Relaxed structures from a DFT study of Zn on Cu's site at the 1/2⟨110⟩ 60° dislocation in Cu (Fm-3m)

They can include metastable forms and reference structures, such as a clean host or a free molecule. Learned potentials proposed many of the starting structures, and made any amorphous part.

The defect in the dipole's cell (Cu629Zn), relaxed in PBEsol with the first 423 atoms held:
630
Lattice="38.3183 0 -0.6299 1.134 24.7042 0.6525 0 0 7.559" pbc="T T T"
Cu 37.302 9.267 -0.253
Cu 34.447 11.239 -0.177
Cu 31.819 0.883 -0.057
Cu 25.798 4.902 -0.086
Cu 21.376 4.965 -0.121
Cu 16.905 5.121 -0.135
Cu 22.924 6.986 -0.073
Cu 27.272 6.958 -0.053
Cu 31.613 7.018 -0.056
Cu 18.603 7.118 -0.092
Cu 35.933 7.139 -0.117
Cu 33.022 9.123 -0.106
Cu 30.176 11.139 -0.064
Cu 36.321 1.027 0.007
Cu 33.232 2.956 -0.027
Cu 37.722 3.107 0.033
Cu 30.205 4.933 -0.049
Cu 34.618 5.036 -0.019
Cu 24.434 9.028 -0.037
Cu 28.729 9.04 -0.048
Cu 20.152 9.137 -0.045
Cu 1.882 7.311 0.271
Cu 34.638 21.572 0.59
Cu 36.044 23.65 0.636
Cu 2.519 1.179 0.718
Cu 0.779 5.183 0.729
Cu 37.773 19.651 0.664
Cu 39.147 21.733 0.676
Cu 3.948 3.23 0.837
Cu 36.519 17.538 0.844
Cu 7.054 1.239 0.867
Cu 38.01 13.446 0.908
Cu 11.574 1.232 0.953
Cu 8.514 3.272 1.002
Cu 5.376 5.264 1.049
Cu 36.582 11.314 0.997
Cu 35.155 15.408 1.004
Cu 13.071 3.241 1.051
Cu 19.151 5.034 1.129
Cu 14.624 5.216 1.125
Cu 9.965 5.306 1.124
Cu 38.073 7.225 1.056
Cu 35.164 9.186 1.094
Cu 33.741 13.292 1.095
Cu 34.068 0.947 1.237
Cu 31.001 2.902 1.207
Cu 23.59 4.921 1.154
Cu 28.002 4.907 1.194
Cu 32.408 4.977 1.225
Cu 20.756 7.04 1.176
Cu 25.098 6.959 1.198
Cu 29.444 6.98 1.209
Cu 33.777 7.071 1.185
Cu 16.478 7.215 1.163
Cu 8.213 7.37 1.197
Cu 12.332 7.409 1.169
Cu 26.582 9.021 1.222
Cu 22.288 9.067 1.22
Cu 30.876 9.075 1.191
Cu 18.027 9.23 1.212
Cu 13.807 9.441 1.219
Cu 9.595 9.493 1.25
Cu 32.311 11.181 1.15
Cu 35.471 3.026 1.258
Cu 36.843 5.107 1.274
Cu 5.38 9.435 1.33
Cu 6.79 11.538 1.327
Cu 15.279 11.455 1.26
Cu 11.032 11.574 1.276
Cu 8.23 13.638 1.325
Cu 12.496 13.624 1.302
Cu 9.696 15.72 1.333
Cu 13.987 15.659 1.337
Cu 6.839 17.767 1.347
Cu 3.883 19.775 1.335
Cu 2.234 23.81 1.326
Cu 4.005 7.338 1.35
Cu 2.533 11.462 1.442
Cu 3.964 13.57 1.393
Cu 1.111 15.571 1.445
Cu 5.401 15.675 1.358
Cu 2.503 17.683 1.365
Cu 11.186 17.778 1.36
Cu 8.288 19.837 1.367
Cu 12.703 19.811 1.406
Cu 5.296 21.849 1.355
Cu 9.753 21.882 1.421
Cu 6.732 23.905 1.412
Cu 1.119 9.351 1.524
Cu 14.21 21.822 1.469
Cu 11.227 23.913 1.505
Cu 0.26 1.11 1.93
Cu 35.528 19.575 1.856
Cu 36.899 21.653 1.904
Cu 33.785 23.576 1.852
Cu 38.3 23.733 1.927
Cu 1.669 3.186 1.986
Cu 38.663 17.619 2.031
Cu 4.785 1.219 2.052
Cu 9.318 1.248 2.18
Cu 13.827 1.177 2.232
Cu 6.231 3.251 2.2
Cu 3.078 5.236 2.17
Cu 38.716 11.397 2.162
Cu 37.29 15.494 2.156
Cu 34.39 17.446 2.242
Cu 15.343 3.156 2.32
Cu 10.794 3.279 2.294
Cu 37.302 9.267 2.267
Cu 34.447 11.239 2.343
Cu 35.876 13.363 2.262
Cu 25.798 4.902 2.434
Cu 21.376 4.965 2.399
Cu 16.905 5.121 2.384
Cu 7.662 5.286 2.365
Cu 12.299 5.29 2.387
Cu 22.924 6.986 2.447
Cu 18.603 7.118 2.427
Cu 35.933 7.139 2.403
Cu 14.389 7.326 2.424
Cu 10.282 7.41 2.438
Cu 33.022 9.123 2.414
Cu 31.819 0.883 2.463
Cu 36.321 1.027 2.526
Cu 33.232 2.956 2.492
Cu 30.205 4.933 2.47
Cu 34.618 5.036 2.501
Cu 27.272 6.958 2.466
Cu 31.613 7.018 2.463
Cu 6.117 7.343 2.503
Cu 24.434 9.028 2.483
Cu 28.729 9.04 2.472
Cu 20.152 9.137 2.475
Cu 15.915 9.339 2.473
Cu 7.49 9.461 2.54
Cu 11.7 9.499 2.49
Cu 30.176 11.139 2.456
Cu 17.398 11.351 2.517
Cu 13.156 11.537 2.525
Cu 37.722 3.107 2.552
Cu 4.665 11.505 2.634
Cu 8.911 11.566 2.556
Cu 6.098 13.609 2.611
Cu 10.362 13.648 2.569
Cu 14.627 13.561 2.56
Cu 7.548 15.706 2.6
Cu 11.843 15.705 2.593
Cu 4.669 17.732 2.61
Cu 13.359 17.744 2.632
Cu 9.011 17.784 2.611
Cu 1.675 19.72 2.579
Cu 6.086 19.815 2.609
Cu 10.493 19.836 2.647
Cu 3.066 21.799 2.589
Cu 7.524 21.876 2.647
Cu 4.482 23.87 2.623
Cu 3.256 9.406 2.669
Cu 1.828 13.517 2.715
Cu 3.254 15.63 2.651
Cu 11.98 21.866 2.709
Cu 8.982 23.918 2.724
Cu 1.882 7.311 2.79
Cu 13.468 23.881 2.791
Cu 34.638 21.572 3.11
Cu 2.519 1.179 3.238
Cu 0.779 5.183 3.249
Cu 37.773 19.651 3.183
Cu 39.147 21.733 3.195
Cu 36.044 23.65 3.156
Cu 7.054 1.239 3.387
Cu 3.948 3.23 3.357
Cu 38.01 13.446 3.427
Cu 36.519 17.538 3.364
Cu 11.574 1.232 3.472
Cu 8.514 3.272 3.521
Cu 36.582 11.314 3.517
Cu 35.155 15.408 3.524
Cu 13.071 3.241 3.571
Cu 19.151 5.034 3.649
Cu 14.624 5.216 3.644
Cu 5.376 5.264 3.569
Cu 9.965 5.306 3.644
Cu 38.073 7.225 3.576
Cu 35.164 9.186 3.614
Cu 33.741 13.292 3.615
Cu 31.001 2.902 3.727
Cu 23.59 4.921 3.674
Cu 28.002 4.907 3.713
Cu 32.408 4.977 3.744
Cu 20.756 7.04 3.696
Cu 25.098 6.959 3.718
Cu 29.444 6.98 3.729
Cu 33.777 7.071 3.705
Cu 16.478 7.215 3.683
Cu 8.213 7.37 3.717
Cu 12.332 7.409 3.689
Cu 26.582 9.021 3.741
Cu 22.288 9.067 3.739
Cu 30.876 9.075 3.711
Cu 18.027 9.23 3.732
Cu 13.807 9.441 3.739
Cu 32.311 11.181 3.669
Cu 34.068 0.947 3.757
Cu 35.471 3.026 3.777
Cu 36.843 5.107 3.793
Cu 5.38 9.435 3.849
Cu 9.595 9.493 3.769
Cu 6.79 11.538 3.847
Cu 15.279 11.455 3.779
Cu 11.032 11.574 3.796
Cu 8.23 13.638 3.844
Cu 12.496 13.624 3.822
Cu 2.234 23.81 3.846
Cu 4.005 7.338 3.87
Cu 3.964 13.57 3.913
Cu 5.401 15.675 3.878
Cu 9.696 15.72 3.853
Cu 13.987 15.659 3.857
Cu 2.503 17.683 3.885
Cu 6.839 17.767 3.866
Cu 11.186 17.778 3.88
Cu 3.883 19.775 3.854
Cu 8.288 19.837 3.887
Cu 12.703 19.811 3.925
Cu 5.296 21.849 3.875
Cu 9.753 21.882 3.941
Cu 6.732 23.905 3.932
Cu 1.119 9.351 4.043
Cu 2.533 11.462 3.961
Cu 1.111 15.571 3.965
Cu 14.21 21.822 3.989
Cu 11.227 23.913 4.024
Cu 0.26 1.11 4.449
Cu 35.528 19.575 4.376
Cu 36.899 21.653 4.424
Cu 33.785 23.576 4.372
Cu 38.3 23.733 4.447
Cu 1.669 3.186 4.505
Cu 38.663 17.619 4.55
Cu 4.785 1.219 4.571
Cu 9.318 1.248 4.7
Cu 6.231 3.251 4.719
Cu 3.078 5.236 4.69
Cu 38.716 11.397 4.681
Cu 37.29 15.494 4.676
Cu 13.827 1.177 4.751
Cu 15.343 3.156 4.84
Cu 10.794 3.279 4.814
Cu 37.302 9.267 4.786
Cu 35.876 13.363 4.781
Cu 34.39 17.446 4.762
Cu 21.376 4.965 4.919
Cu 16.905 5.121 4.904
Cu 7.662 5.286 4.885
Cu 12.299 5.29 4.907
Cu 18.603 7.118 4.947
Cu 35.933 7.139 4.922
Cu 14.389 7.326 4.943
Cu 33.022 9.123 4.934
Cu 34.447 11.239 4.862
Cu 31.819 0.883 4.982
Cu 36.321 1.027 5.046
Cu 33.232 2.956 5.012
Cu 25.798 4.902 4.953
Cu 30.205 4.933 4.99
Cu 34.618 5.036 5.02
Cu 22.924 6.986 4.966
Cu 27.272 6.958 4.986
Cu 31.613 7.018 4.983
Cu 6.117 7.343 5.022
Cu 10.282 7.41 4.958
Cu 24.434 9.028 5.003
Cu 28.729 9.04 4.992
Cu 20.152 9.137 4.994
Cu 15.915 9.339 4.992
Cu 11.7 9.499 5.01
Cu 30.176 11.139 4.975
Cu 17.398 11.351 5.037
Cu 13.156 11.537 5.045
Cu 37.722 3.107 5.072
Cu 7.49 9.461 5.06
Cu 8.911 11.566 5.076
Cu 6.098 13.609 5.131
Cu 10.362 13.648 5.089
Cu 14.627 13.561 5.08
Cu 7.548 15.706 5.12
Cu 11.843 15.705 5.113
Cu 4.669 17.732 5.129
Cu 9.011 17.784 5.13
Cu 1.675 19.72 5.099
Cu 6.086 19.815 5.129
Cu 3.066 21.799 5.109
Cu 4.482 23.87 5.142
Cu 3.256 9.406 5.188
Cu 4.665 11.505 5.153
Cu 1.828 13.517 5.234
Cu 3.254 15.63 5.17
Cu 13.359 17.744 5.151
Cu 10.493 19.836 5.167
Cu 7.524 21.876 5.167
Cu 11.98 21.866 5.229
Cu 8.982 23.918 5.244
Cu 1.882 7.311 5.31
Cu 13.468 23.881 5.311
Cu 34.638 21.571 5.63
Cu 37.773 19.651 5.703
Cu 39.147 21.733 5.715
Cu 36.044 23.65 5.675
Cu 2.519 1.179 5.758
Cu 0.779 5.183 5.768
Cu 7.054 1.239 5.907
Cu 3.948 3.23 5.877
Cu 38.01 13.446 5.947
Cu 36.519 17.538 5.883
Cu 11.574 1.232 5.992
Cu 8.514 3.272 6.041
Cu 36.582 11.314 6.036
Cu 35.155 15.408 6.043
Cu 13.071 3.241 6.09
Cu 5.376 5.264 6.088
Cu 38.073 7.225 6.096
Cu 35.164 9.186 6.133
Cu 33.741 13.292 6.134
Cu 31.001 2.902 6.247
Cu 23.59 4.921 6.194
Cu 28.002 4.907 6.233
Cu 19.151 5.034 6.168
Cu 14.624 5.216 6.164
Cu 9.965 5.306 6.164
Cu 20.756 7.04 6.215
Cu 25.098 6.959 6.237
Cu 29.444 6.98 6.249
Cu 33.777 7.071 6.224
Cu 16.478 7.215 6.202
Cu 8.213 7.37 6.236
Cu 12.332 7.409 6.209
Cu 30.876 9.075 6.231
Cu 32.311 11.181 6.189
Cu 34.068 0.947 6.277
Cu 35.471 3.026 6.297
Cu 32.408 4.977 6.264
Cu 36.843 5.107 6.313
Cu 26.582 9.021 6.261
Cu 22.288 9.067 6.259
Cu 18.027 9.23 6.251
Cu 13.807 9.441 6.258
Cu 9.595 9.493 6.289
Cu 15.279 11.455 6.299
Cu 11.032 11.574 6.316
Cu 12.496 13.624 6.342
Cu 4.005 7.338 6.389
Cu 5.38 9.435 6.369
Cu 6.79 11.538 6.367
Cu 3.964 13.57 6.433
Cu 8.23 13.638 6.364
Cu 5.401 15.675 6.397
Cu 9.696 15.72 6.373
Cu 13.987 15.659 6.377
Cu 2.503 17.683 6.404
Cu 6.839 17.767 6.386
Cu 11.186 17.778 6.4
Cu 3.883 19.775 6.374
Cu 8.288 19.837 6.406
Cu 12.703 19.811 6.445
Cu 5.296 21.849 6.395
Cu 2.234 23.81 6.365
Cu 2.533 11.462 6.481
Cu 1.111 15.571 6.484
Cu 14.21 21.822 6.509
Cu 9.753 21.882 6.461
Cu 6.732 23.905 6.452
Cu 11.227 23.913 6.544
Cu 1.119 9.351 6.563
Cu 35.528 19.575 6.895
Cu 36.899 21.653 6.944
Cu 33.785 23.576 6.892
Cu 0.26 1.11 6.969
Cu 1.669 3.186 7.025
Cu 38.3 23.733 6.966
Cu 4.785 1.219 7.091
Cu 38.663 17.619 7.07
Cu 9.318 1.248 7.22
Cu 6.231 3.251 7.239
Cu 3.078 5.236 7.209
Cu 38.716 11.397 7.201
Cu 37.29 15.494 7.196
Cu 13.827 1.177 7.271
Cu 10.794 3.279 7.334
Cu 35.876 13.363 7.301
Cu 34.39 17.446 7.281
Cu 15.343 3.156 7.359
Cu 7.662 5.286 7.405
Cu 12.299 5.29 7.426
Cu 6.117 7.343 7.542
Cu 14.389 7.326 7.463
Cu 10.282 7.41 7.478
Cu 15.915 9.339 7.512
Cu 11.7 9.499 7.53
Cu 7.49 9.461 7.58
Cu 17.398 11.351 7.556
Cu 13.156 11.537 7.565
Cu 8.911 11.566 7.595
Cu 10.362 13.648 7.61
Cu 14.627 13.561 7.599
Cu 7.548 15.706 7.64
Cu 11.843 15.705 7.633
Cu 4.669 17.732 7.649
Cu 1.675 19.72 7.619
Cu 6.086 19.815 7.648
Cu 3.066 21.799 7.628
Cu 3.256 9.406 7.708
Cu 4.665 11.505 7.673
Cu 6.098 13.609 7.651
Cu 3.254 15.63 7.69
Cu 13.359 17.744 7.671
Cu 9.011 17.784 7.651
Cu 10.493 19.836 7.686
Cu 7.524 21.876 7.688
Cu 11.98 21.866 7.75
Cu 4.482 23.87 7.662
Cu 1.828 13.517 7.754
Cu 8.982 23.918 7.763
Cu 13.468 23.881 7.83
Cu 18.338 0.993 -0.262
Cu 27.322 0.826 -0.156
Cu 22.832 0.851 -0.229
Cu 19.851 2.971 -0.183
Cu 24.317 2.869 -0.147
Cu 28.773 2.869 -0.083
Cu 31.608 13.243 -0.092
Cu 25.912 11.09 -0.016
Cu 21.645 11.16 -0.004
Cu 23.115 13.185 0.029
Cu 27.361 13.179 -0.006
Cu 28.778 15.286 0.005
Cu 30.154 17.398 0.033
Cu 24.569 15.229 0.061
Cu 25.978 17.333 0.111
Cu 21.864 17.382 0.131
Zn 24.031 19.442 0.17
Cu 28.66 19.46 0.2
Cu 25.531 21.47 0.27
Cu 22.475 23.55 0.329
Cu 33.241 19.514 0.437
Cu 30.084 21.496 0.38
Cu 26.992 23.499 0.388
Cu 31.524 23.53 0.525
Cu 20.588 0.908 1.011
Cu 16.083 1.089 0.986
Cu 25.074 0.824 1.06
Cu 22.088 2.906 1.091
Cu 26.545 2.858 1.143
Cu 17.604 3.058 1.067
Cu 29.571 0.843 1.157
Cu 28.044 11.108 1.226
Cu 29.481 13.209 1.219
Cu 30.891 15.31 1.21
Cu 32.267 17.403 1.166
Cu 23.778 11.104 1.252
Cu 19.518 11.246 1.256
Cu 25.241 13.16 1.276
Cu 20.991 13.261 1.296
Cu 16.752 13.47 1.3
Cu 22.459 15.273 1.335
Cu 26.673 15.252 1.3
Cu 18.242 15.486 1.344
Cu 23.92 17.305 1.388
Cu 28.053 17.378 1.35
Cu 19.788 17.5 1.393
Cu 15.523 17.684 1.383
Cu 26.381 19.438 1.44
Cu 21.667 19.502 1.438
Cu 17.144 19.687 1.429
Cu 30.94 19.481 1.532
Cu 23.228 21.493 1.517
Cu 18.696 21.661 1.492
Cu 15.712 23.816 1.549
Cu 27.804 21.477 1.569
Cu 24.73 23.502 1.611
Cu 20.218 23.631 1.574
Cu 29.256 23.507 1.707
Cu 32.364 21.517 1.75
Cu 22.832 0.849 2.291
Cu 18.338 0.993 2.257
Cu 19.851 2.971 2.336
Cu 27.32 0.824 2.364
Cu 24.317 2.869 2.373
Cu 28.773 2.869 2.437
Cu 31.608 13.243 2.428
Cu 33.019 15.344 2.382
Cu 25.912 11.09 2.503
Cu 21.645 11.16 2.515
Cu 23.116 13.186 2.548
Cu 27.361 13.179 2.513
Cu 28.779 15.286 2.525
Cu 18.872 13.364 2.559
Cu 24.57 15.229 2.582
Cu 20.352 15.375 2.602
Cu 16.121 15.583 2.602
Cu 25.976 17.337 2.632
Cu 30.154 17.399 2.553
Cu 17.67 17.601 2.65
Cu 21.866 17.387 2.652
Cu 24.026 19.438 2.698
Cu 28.66 19.46 2.722
Cu 19.392 19.598 2.695
Cu 14.917 19.761 2.68
Cu 16.447 21.752 2.743
Cu 25.516 21.459 2.79
Cu 20.957 21.564 2.76
Cu 17.963 23.727 2.822
Cu 30.083 21.495 2.899
Cu 26.987 23.493 2.908
Cu 22.473 23.551 2.85
Cu 33.241 19.514 2.956
Cu 31.523 23.529 3.045
Cu 20.587 0.91 3.531
Cu 16.083 1.09 3.505
Cu 25.073 0.823 3.58
Cu 22.088 2.906 3.611
Cu 17.604 3.059 3.587
Cu 29.57 0.842 3.677
Cu 26.544 2.857 3.662
Cu 28.044 11.107 3.745
Cu 29.481 13.21 3.739
Cu 30.891 15.311 3.73
Cu 32.267 17.402 3.686
Cu 23.778 11.105 3.772
Cu 19.518 11.246 3.776
Cu 25.241 13.16 3.795
Cu 20.991 13.261 3.815
Cu 16.752 13.47 3.82
Cu 26.674 15.252 3.819
Cu 22.46 15.276 3.854
Cu 18.242 15.485 3.864
Cu 23.922 17.314 3.903
Cu 28.053 17.378 3.869
Cu 19.787 17.5 3.913
Cu 15.524 17.684 3.902
Cu 17.143 19.687 3.949
Cu 26.362 19.437 3.953
Cu 21.688 19.504 3.952
Cu 23.233 21.487 4.029
Cu 18.696 21.661 4.011
Cu 30.943 19.482 4.052
Cu 27.8 21.472 4.088
Cu 24.728 23.501 4.131
Cu 20.217 23.631 4.094
Cu 15.712 23.816 4.069
Cu 29.253 23.506 4.227
Cu 32.364 21.517 4.27
Cu 22.831 0.85 4.811
Cu 18.338 0.993 4.777
Cu 27.319 0.823 4.884
Cu 24.317 2.869 4.892
Cu 19.851 2.971 4.856
Cu 31.608 13.243 4.948
Cu 33.019 15.344 4.901
Cu 28.773 2.869 4.956
Cu 25.912 11.09 5.023
Cu 21.645 11.16 5.035
Cu 27.361 13.179 5.033
Cu 28.778 15.286 5.045
Cu 23.116 13.187 5.068
Cu 18.872 13.364 5.078
Cu 24.57 15.23 5.099
Cu 20.352 15.375 5.121
Cu 16.121 15.583 5.122
Cu 30.154 17.399 5.072
Cu 25.976 17.338 5.151
Cu 21.866 17.387 5.168
Cu 17.67 17.601 5.17
Cu 24.026 19.437 5.199
Cu 28.662 19.46 5.237
Cu 19.392 19.598 5.21
Cu 14.917 19.761 5.2
Cu 25.517 21.459 5.308
Cu 20.958 21.565 5.277
Cu 16.447 21.752 5.262
Cu 17.963 23.727 5.342
Cu 30.084 21.495 5.419
Cu 26.987 23.493 5.427
Cu 22.473 23.552 5.367
Cu 33.241 19.514 5.476
Cu 31.524 23.529 5.564
Cu 16.083 1.089 6.025
Cu 25.074 0.825 6.099
Cu 20.587 0.908 6.051
Cu 22.087 2.906 6.131
Cu 17.604 3.058 6.107
Cu 29.571 0.843 6.196
Cu 26.544 2.858 6.182
Cu 30.891 15.31 6.25
Cu 32.267 17.402 6.206
Cu 23.778 11.105 6.292
Cu 28.044 11.107 6.265
Cu 19.518 11.246 6.296
Cu 25.241 13.16 6.315
Cu 29.481 13.209 6.258
Cu 20.991 13.261 6.335
Cu 16.752 13.47 6.339
Cu 26.673 15.253 6.338
Cu 22.459 15.274 6.373
Cu 18.242 15.485 6.383
Cu 23.92 17.306 6.417
Cu 28.054 17.378 6.389
Cu 19.787 17.5 6.433
Cu 15.523 17.684 6.422
Cu 26.383 19.438 6.466
Cu 21.668 19.502 6.466
Cu 17.144 19.687 6.468
Cu 23.228 21.494 6.542
Cu 18.696 21.661 6.531
Cu 30.94 19.481 6.572
Cu 27.805 21.477 6.607
Cu 20.218 23.631 6.614
Cu 15.712 23.816 6.588
Cu 24.729 23.503 6.651
Cu 29.256 23.508 6.746
Cu 32.364 21.517 6.789
Cu 33.019 15.344 7.421
Cu 18.871 13.363 7.598
Cu 20.351 15.373 7.641
Cu 16.121 15.583 7.641
Cu 17.669 17.601 7.689
Cu 19.392 19.597 7.732
Cu 14.918 19.761 7.719
Cu 20.957 21.564 7.798
Cu 16.447 21.752 7.782
Cu 17.963 23.727 7.861
